Relaxed structures: amorphous As23Ge22Te42Se13

A learned potential made each cell by melting and quenching, and DFT then relaxed it at 0 K.

A cell of the glass, with its volume free (As22Ge22Se13Te41), relaxed in r2SCAN+rVV10:
98
Lattice="14.4562 0 0 0 14.4562 0 0 0 14.4562" pbc="T T T"
Se 7.41 9.742 0.039
As 0.584 12.259 0.195
As 5.838 4.546 0.536
Ge 10.449 0.52 0.707
Te 2.543 6.782 0.665
Te 4.986 13.723 0.896
Ge 5.11 9.153 0.996
Te 12.691 6.969 1.329
Te 8.851 12.799 1.263
As 12.924 13.181 1.376
Te 1.06 10.024 1.476
Ge 10.497 10.767 1.641
Te 1.943 14.032 1.624
As 3.101 2.89 1.692
As 0.705 3.246 2.289
As 5.443 6.167 2.425
As 9.6 8.6 2.536
Ge 1.512 5.577 2.73
Te 4.336 11.199 2.694
Se 14.042 0.075 2.984
Se 12.289 11.534 3.013
Se 6.442 2.246 3.191
Ge 5.345 0.142 3.294
Te 11.111 2.391 3.4
Te 7.781 5.55 3.483
Te 7.436 9.576 3.701
Te 3.753 4.478 3.763
Te 11.139 5.061 3.938
Se 11.343 8.577 4.243
Te 3.399 9.115 4.431
Se 7.02 13.323 4.508
Te 0.486 7.094 4.582
Te 3.113 0.555 4.68
Te 1.319 10.742 5.214
Ge 7.404 7.48 5.261
Ge 13.331 5.216 5.397
As 6.636 2.684 5.565
Ge 10.306 1.492 5.749
Te 0.183 2.982 5.656
Ge 7.954 0.626 5.812
Se 9.563 11.88 5.992
Ge 10.504 9.66 6.212
Te 5.156 6.954 6.479
As 4.666 12.448 6.463
Ge 4.579 1.651 6.577
As 12.222 0.201 6.653
Se 9.684 3.291 7.174
Te 12.803 10.325 7.274
As 6.028 10.552 7.291
Te 8.934 7.928 7.388
Ge 2.52 11.548 7.396
Se 3.217 3.388 7.538
As 12.356 6.092 7.465
As 13.469 2.025 7.76
Ge 8.112 11.736 7.897
Te 1.165 13.786 7.864
Te 6.769 5.25 8.132
Ge 11.779 3.817 8.197
As 4.885 14.207 8.246
Te 7.542 14.352 8.381
Se 11.21 14.168 8.768
Te 0.199 6.333 8.856
Te 2.763 9.381 8.875
Ge 11.761 11.851 9.151
Ge 4.524 4.474 9.259
As 5.02 10.599 9.534
Te 9.496 10.767 9.945
As 13.77 8.573 10.102
As 11.697 7.072 10.328
Te 3.271 6.36 10.424
Ge 0.67 13.768 10.417
Te 8.015 3.404 10.645
Te 6.55 8.758 10.563
Te 11.252 3.635 10.755
Te 5.348 2.709 11.025
Te 1.513 2.92 10.986
As 13.879 1.333 11.131
Te 13.458 11.868 11.145
As 13.024 5.521 11.737
Te 2.818 13.503 11.865
Te 6.586 12.793 12.048
Te 9.841 7.624 12.303
Te 9.997 0.209 12.435
Te 0.503 7.824 12.368
Ge 8.507 5.221 12.545
Ge 6.076 10.305 12.634
As 2.432 1.402 12.981
Ge 8.993 12.135 13.022
Se 6.469 6.181 13.363
Se 3.896 9.971 13.381
As 0.068 0.887 13.539
Ge 11.489 5.996 13.689
Te 11.589 10.446 13.695
Te 8.099 1.473 14.034
As 3.455 4.462 14.238
Se 9.927 4.268 14.267
Te 13.968 3.356 14.407
Ge 13.676 8.962 14.407

A cell of the glass, with its volume free (As24Ge22Se13Te43), relaxed in r2SCAN+rVV10:
102
Lattice="14.8101 0 0 0 14.8101 0 0 0 14.8101" pbc="T T T"
Se 4.9 9.386 0.167
Ge 0.31 2.419 0.368
As 5.685 13.233 0.5
Se 2.76 6.176 0.612
As 3.853 11.552 0.553
Te 7.868 1.659 0.9
Te 1.072 9.965 0.917
Ge 13.759 0.412 0.999
Te 6.413 5.622 1.006
Se 2.581 2.771 1.073
Ge 0.471 5.912 1.299
As 7.365 11.537 1.278
Te 1.313 13.918 1.304
Te 12.436 11.745 1.37
Te 10.568 1.556 1.882
Te 14.023 8.111 1.852
Te 7.834 7.779 2.087
Te 9.323 12.963 2.202
Te 11.265 5.804 2.698
Te 3.818 11.83 3.14
Ge 7.198 1.149 3.373
Ge 2.299 3.294 3.372
Se 4.898 0.79 3.491
Ge 6.304 11.17 3.491
Te 13.328 0.916 3.55
Ge 10.387 3.513 3.605
Te 10.319 9.454 3.631
Te 0.272 4.838 3.663
As 3.704 8.158 3.696
Ge 13.058 13.121 3.732
Se 4.415 4.339 3.836
Ge 6.114 8.709 3.877
Te 7.822 3.746 4.307
Te 0.416 11.88 4.339
As 8.76 14.277 4.412
As 10.334 7.079 4.831
Te 1.737 1.416 5.024
As 3.438 6.15 5.053
Te 7.213 12.536 5.54
Te 13.774 9.101 5.672
Ge 11.522 10.372 5.772
Ge 4.282 1.242 5.882
Te 11.39 2.814 5.932
Te 2.936 9.548 5.858
Te 11.593 12.94 5.899
Se 6.961 8.155 6.041
As 12.415 6.923 6.248
Te 3.46 13.452 6.384
Ge 0.666 13.375 6.567
Ge 8.96 3.329 6.713
Ge 5.124 6.824 6.733
Te 7.524 1.393 7.745
Te 3.234 4.053 7.883
Te 10.153 9.788 7.883
Te 8.921 5.508 8.064
As 3.507 8.198 8.053
Te 1.594 6.311 8.248
Te 6.076 4.947 8.295
Te 1.186 11.324 8.327
As 11.523 7.646 8.454
Te 11.578 1.493 9.031
As 3.084 13.138 8.995
As 13.79 8.519 9.117
Te 5.346 11.882 9.194
Se 9.021 13.084 9.267
Te 0.432 2.235 9.386
Ge 9.194 0.621 9.61
Te 13.197 12.83 9.766
Te 12.485 5.054 10.089
Se 4.34 1.044 10.284
Ge 2.839 2.897 10.263
Te 6.914 7.988 10.298
Ge 13.141 10.359 10.644
Ge 10.767 12.622 10.811
As 14.235 6.888 10.983
As 3.831 6.354 11.191
As 10.075 4.726 11.29
As 14.027 3.266 11.46
Se 10.875 10.343 11.528
As 12.353 1.451 11.567
Se 7.533 10.101 11.568
Ge 5.204 10.957 11.727
As 8.752 1.188 12.055
As 6.887 4.506 12.112
Se 2.487 8.184 12.087
Te 2.362 12.588 12.089
As 2.833 4.367 12.339
As 5.953 6.776 12.428
Ge 3.918 0.133 12.615
As 14.668 10.143 12.592
As 10.592 2.713 12.733
Te 6.23 13.346 12.71
Se 0.799 1.389 12.984
Te 10.087 13.951 13.015
Te 9.903 6.533 13.222
Te 13.218 7.994 13.179
Te 4.963 3.317 13.468
Te 13.266 12.34 13.505
Ge 0.793 13.819 13.632
As 8.292 4.647 14.223
Se 14.094 4.537 14.546
Ge 2.763 8.369 14.5

A cell of the glass, with its volume free (As22Ge22Se13Te41), relaxed in r2SCAN+rVV10:
98
Lattice="14.5594 0 0 0 14.5594 0 0 0 14.5594" pbc="T T T"
Te 9.454 11.547 0.18
Te 2.937 12.62 0.164
Ge 0.414 3.835 0.842
Ge 1.399 10.295 0.845
Ge 0.259 7.047 0.976
Te 11.661 14.014 1.006
As 6.134 0.952 1.163
Te 10.06 1.709 1.224
Ge 5.059 8.361 1.266
As 3.632 1.034 1.464
Te 6.747 12.968 1.494
Te 0.336 1.406 1.678
Te 10.606 7.149 1.725
Ge 12.012 9.321 1.912
Ge 3.86 5.38 2.058
Se 1.239 5.383 2.544
Se 6.939 9.435 2.586
Te 3.447 10.069 2.574
Se 14.201 8.681 2.675
Te 14.231 12.582 2.964
Ge 8.566 7.851 3.174
As 6.563 2.038 3.348
Te 8.881 0.186 3.44
Te 3.833 2.9 3.366
Te 11.788 3.796 3.448
Te 7.873 5.372 3.397
As 12.099 13.959 3.618
Ge 13.222 1.65 3.732
Te 10.857 10.843 3.732
Te 3.937 6.705 4.481
Te 5.262 12.761 4.632
Te 13.123 5.464 5.232
Ge 13.578 11.011 5.188
As 2.121 13.321 5.165
Ge 6.231 5.893 5.305
As 7.445 11.19 5.263
Ge 6.232 0.616 5.352
Te 9.617 8.924 5.372
Se 1.727 10.991 5.675
Se 14.258 2.037 5.845
As 5.756 9.53 6.109
Te 8.68 0.767 6.233
Ge 0.263 14.357 6.419
Se 12.873 13.058 6.496
Se 6.411 3.987 6.715
Se 7.155 7.626 6.711
As 3.859 13.235 6.983
Se 4.66 0.967 7.121
Te 11.179 5.937 7.067
Te 2.552 3.433 7.363
As 7.211 12.312 7.518
As 1.501 5.791 7.795
As 3.762 6.977 7.81
As 14.429 8.487 7.782
As 1.82 10.037 8.081
Te 9.747 12.089 8.113
Ge 4.636 4.691 8.229
Te 12.31 9.891 8.249
Se 5.919 10.44 8.35
Te 1.246 14.521 8.829
Se 14.062 3.735 9.224
Ge 11.955 4.672 9.235
Ge 0.881 11.942 9.418
As 10.243 2.871 9.673
Te 11.783 0.673 9.814
Te 7.595 1.02 9.768
Te 7.806 5.333 9.948
Ge 14.19 7.518 10.111
Te 3.234 7.81 10.246
As 1.378 5.767 10.277
As 13.172 11.334 10.311
As 5.58 3.974 10.401
Ge 9.08 12.323 10.617
Te 6.576 13.143 10.607
Te 11.774 6.705 10.871
Se 2.756 11.839 10.93
Te 9.195 9.774 11.023
Ge 13.932 1.602 11.334
As 6.703 7.078 11.61
Te 3.769 1.008 11.76
Te 14.488 9.509 11.776
As 10.515 14.005 11.851
As 9.812 3.245 12.052
As 8.637 1.027 12.232
As 4.787 5.569 12.174
Ge 2.15 13.591 12.438
Te 14.162 13.71 12.668
Te 12.059 2.539 13.253
Ge 8.209 9.601 13.434
Te 5.565 9.91 13.434
Se 1.839 3.837 13.5
Te 8.323 6.976 13.698
Ge 5.466 12.622 13.667
Te 5.924 3.847 13.932
Ge 3.714 2.425 13.954
Te 2.12 7.995 13.993
Te 11.925 10.386 14.092
Te 13.169 5.367 14.228

A cell of the glass, with its volume free (As24Ge22Se13Te43), relaxed in r2SCAN+rVV10:
102
Lattice="14.7472 0 0 0 14.7472 0 0 0 14.7472" pbc="T T T"
As 2.275 6.172 0.23
Te 1.819 0.921 0.343
As 12.121 14.215 0.447
Te 9.776 7.281 0.558
As 14.659 6.608 0.765
As 0.72 13.345 0.842
Ge 7.205 7.511 0.933
Ge 14.13 1.889 1.063
As 5.131 14.624 1.067
Te 6.588 10.042 1.194
Ge 9.575 1.886 1.392
Te 7.378 3.309 1.461
Se 11.283 3.475 1.547
As 2.764 12.057 1.456
Se 7.289 13.612 1.762
As 10.367 10.935 2.039
Te 14.387 4.449 2.294
Ge 9.544 5.106 2.296
As 3.18 6.417 2.514
Ge 11.246 13.197 2.543
As 2.176 8.691 2.926
Te 12.685 9.173 3.058
Ge 8.219 10.413 3.203
Te 3.878 13.689 3.21
Se 2.794 2.727 3.386
Te 6.774 6.579 3.395
Ge 11.073 6.954 3.501
Te 9.518 0.244 3.584
As 1.796 4.853 3.91
Te 12.995 13.372 4.386
Te 0.065 7.949 4.544
Te 8.732 8.148 4.61
Te 4.114 9.094 4.625
Te 6.17 1.433 4.698
Te 7.098 12.036 4.944
Te 11.678 1.321 4.979
Te 1.232 12.002 5.105
Te 9.494 3.371 5.214
Ge 3.931 2.41 5.505
Se 12.183 6.369 5.686
As 3.724 11.501 5.68
Se 10.85 10.165 5.938
Te 4.337 4.879 6.326
Ge 0.212 9.963 6.322
Te 14.712 2.639 6.477
Ge 7.842 1.343 6.832
Ge 10.66 4.991 6.838
Te 3.033 0.348 6.9
Te 0.22 5.248 7.404
Ge 12.753 10.276 7.448
As 6.992 11.22 7.439
Se 9.935 13.16 7.574
Te 8.494 6.163 7.72
Ge 9.38 10.835 7.706
Te 13.506 14.293 7.846
Te 5.672 8.979 7.889
Se 1.613 8.999 8.001
Ge 3.473 10.52 7.976
Te 2.723 5.049 8.539
Te 12.807 7.939 8.642
Te 6.22 14.406 8.672
Te 6.211 2.478 8.892
As 14.578 1.674 8.982
Te 11.802 4.267 9.071
As 12.413 12.083 9.209
As 2.262 1.043 9.301
Ge 8.711 13.936 9.478
As 1.49 13.413 9.72
Se 10.001 1.162 9.828
Ge 9.376 4.914 9.824
Te 10.087 9.903 9.987
Te 3.636 11.891 10.201
Ge 7.468 8.048 10.269
Te 5.795 5.676 10.362
Ge 8.336 2.746 10.463
Se 14.199 11.201 10.556
As 14.215 8.78 10.685
Te 8.417 12.025 11.261
Te 0.993 6.159 11.466
Te 13.552 0.514 11.901
Te 9.328 6.55 11.919
Te 1.483 3.486 12.092
As 1.297 14.315 12.129
Te 6.13 9.445 12.242
Ge 7.127 5.187 12.562
As 4.527 7.451 12.709
Te 12.59 8.437 12.75
Se 6.929 13.9 12.693
As 8.39 3.104 12.848
Se 12.343 4.34 12.756
Ge 13.776 6.178 13.203
Te 4.485 2.912 13.289
Ge 14.035 2.703 13.366
Se 0.795 12.31 13.374
Te 11.98 12.019 13.779
As 6.643 1.805 14.009
As 10.162 0.541 14.166
As 5.697 5.956 14.404
As 9.576 11.201 14.441
Ge 8.498 13.483 14.433
Te 2.912 8.675 14.453
Se 4.256 12.844 14.455

A cell of the glass, with its volume free (As22Ge22Se13Te41), relaxed in r2SCAN+rVV10:
98
Lattice="14.568 0 0 0 14.568 0 0 0 14.568" pbc="T T T"
Ge 5.807 5.15 0
Te 8.112 3.022 0.436
Ge 0.583 9.81 0.633
Se 4.434 12.611 0.704
Te 12.151 12.016 1.111
Se 13.793 7.961 1.243
Te 1.087 0.286 1.297
Te 3.835 6.738 1.409
Se 9.06 6.686 1.535
As 5.628 8.792 1.514
As 7.683 13.053 1.61
Ge 13.732 4.666 1.838
Te 8.547 10.531 1.856
Ge 14.233 12.916 2.354
Te 12.813 2.197 2.646
Ge 3.529 11.746 2.735
Ge 7.087 7.2 2.841
As 1.148 10.964 2.759
Te 5.465 1.057 2.919
Se 9.391 14.197 2.91
Te 5.562 5.053 2.999
Te 1.812 4.08 3.441
Se 4.88 9.895 3.524
Ge 13.635 7.822 3.638
Se 12.517 5.777 3.753
Ge 7.793 1.117 3.872
Ge 0.091 2.372 4.426
Te 9.102 3.32 4.363
Se 12.215 9.475 4.647
As 3.924 13.343 4.628
Te 1.451 8.154 4.719
Te 13.252 13.639 4.672
As 1.06 0.137 4.955
As 6.248 12.511 4.99
Te 7.96 8.058 5.07
Ge 1.774 5.711 5.486
As 13.78 10.523 6.139
Te 9.821 11.765 6.14
Te 6.852 0.277 6.265
Ge 7.277 5.739 6.295
Se 3.297 1.911 6.406
As 2.939 11.68 6.38
Te 13.335 3.147 6.522
Se 3.944 5.822 6.463
As 8.844 2.762 6.915
Te 5.409 11.111 7.062
Ge 0.276 5.04 7.338
As 1.401 0.741 7.357
Te 12.917 6.73 7.379
As 12.066 11.825 7.526
Ge 8.934 13.798 7.527
Te 10.774 1.074 7.623
Te 9.61 5.125 7.659
Ge 3.73 3.848 7.806
As 13.928 8.962 8.171
As 2.724 13.348 8.203
As 11.553 9.581 8.411
Se 5.835 3.27 8.623
Te 6.365 7.157 8.588
Se 8.407 8.723 8.557
Te 0.565 12.151 9.23
Te 1.698 4.236 9.454
Te 2.322 8.463 9.488
Te 8.081 12.96 9.859
Ge 7.179 4.934 10.058
Te 13.945 1.576 10.306
Te 5.644 14.078 10.531
Ge 9.015 8.853 10.837
Te 4.731 9.3 10.787
Se 11.249 9.732 10.781
Te 11.414 13.076 10.944
Se 10.039 2.818 11.22
Ge 1.09 10.231 11.159
Ge 11.639 1.039 11.427
Ge 1.82 6.444 11.441
Te 13.74 6.937 11.415
Ge 14.14 13.557 11.429
As 6.612 1.72 11.634
Te 5.023 5.449 11.716
As 4.371 2.857 11.888
Te 9.164 6.546 12.039
Te 7.627 10.529 12.308
As 3.276 10.849 12.327
Te 2.776 0.153 12.369
As 13.248 4.566 12.362
Ge 0.325 1.383 12.966
Te 0.999 4.009 13.503
Te 13.548 11.011 13.481
Ge 10.303 3.039 13.609
Te 2.521 8.735 13.79
Te 8.446 13.616 13.75
As 6.65 1.001 14.037
Te 11.994 1.116 14.03
As 9.456 9.776 14.088
As 8.057 7.717 14.163
As 2.253 12.986 14.292
Te 11.624 5.18 14.44
Te 4.194 2.949 14.515

A cell of the glass, with its volume free (As24Ge22Se13Te43), relaxed in r2SCAN+rVV10:
102
Lattice="14.9398 0 0 0 14.9398 0 0 0 14.9398" pbc="T T T"
Te 7.164 14.807 0.127
Te 2.841 14.803 0.216
Te 13.987 4.356 0.626
Te 10.802 1.6 0.938
Ge 13.38 1.861 0.918
Te 2.366 2.454 0.867
Se 1.663 8.345 1.014
Ge 0.6 10.479 0.965
As 3.892 9.309 1.201
Ge 11.479 14.01 1.175
Te 13.014 10.094 1.436
Ge 11.456 6.386 1.464
As 5.039 14.195 1.563
Te 9.591 12.406 1.807
Te 5.19 7.254 2.111
As 13.667 13.503 2.253
Te 7.857 1.476 2.639
Te 9.754 8.162 2.738
Te 1.782 11.991 2.754
As 5.276 1.338 2.904
Te 14.316 0.955 3.174
Te 10.801 4.418 3.25
As 3.394 10.073 3.475
As 10.796 11.373 3.927
Te 5.546 11.458 4.037
Te 14.257 6.93 4.229
Te 3.208 3.895 4.304
As 13.038 12.379 4.32
As 14.617 4.301 4.567
Ge 10.458 6.588 4.641
Se 10.558 0.246 4.762
As 6.532 9.222 5.041
Te 4.997 0.106 5.236
Te 5.744 4.461 5.191
Te 2.13 8.107 5.426
Ge 9.892 13.015 5.519
As 12.593 14.37 5.811
Te 12.632 3.463 6.012
Ge 1.542 4.44 6.223
As 12.433 6.898 6.235
Se 7.64 12.649 6.174
Te 8.437 6.51 6.324
Ge 6.077 2.132 6.414
Te 12.465 9.534 6.415
Se 1.304 0.931 6.477
As 8.194 10.301 6.554
Te 4.664 8.589 6.901
Te 8.472 1.634 7.345
Se 1.781 6.457 7.419
Se 11.345 13.012 7.421
Te 0.652 12.138 7.466
As 1.44 2.812 8.055
Te 4.569 11.078 8.155
Ge 13.91 2.968 8.275
Ge 0.59 14.579 8.322
Te 10.208 6.964 8.447
As 10.785 9.536 8.424
Te 4.876 2.933 8.716
Ge 7.057 10.475 8.789
As 14.393 8.104 9.088
Se 5.399 14.077 9.097
Te 13.294 0.66 9.31
Ge 7.406 2.314 9.637
Se 12.847 4.464 9.847
Ge 0.831 11.478 9.971
As 8.478 12.168 10.017
Ge 4.037 0.822 10.112
As 6.916 8.419 10.154
Te 1.884 4.933 10.399
Ge 14.503 6.064 10.41
Te 1.501 9.032 10.433
Te 12.123 8.495 10.535
As 1.73 14.918 10.546
Te 8.371 4.504 10.647
Se 13.623 12.176 10.712
Se 2.574 12.72 11.017
Ge 6.789 13.669 11.03
Te 10.561 1.788 11.075
Te 5.509 5.807 11.31
Ge 9.151 8.633 11.31
As 7.28 1.072 11.785
Te 10.58 14.14 12.028
As 1.17 3.119 12.205
Te 6.17 9.981 12.21
As 8.626 10.979 12.152
As 4.906 1.266 12.381
Se 14.124 6.39 12.741
Ge 4.749 3.721 12.827
As 13.8 4.027 12.948
Ge 8.909 3.136 12.994
Te 3.901 7.317 13.092
Ge 13.678 11.884 13.087
Te 5.61 12.931 13.24
Te 12.386 9.692 13.698
Se 0.997 11.617 13.841
Ge 12.446 13.904 13.849
Se 14.195 0.623 13.942
As 2.546 4.232 13.894
Te 8.285 7.827 13.854
Te 10.114 5.713 14
Ge 5.91 6.611 14.623
Te 6.396 4.033 14.877
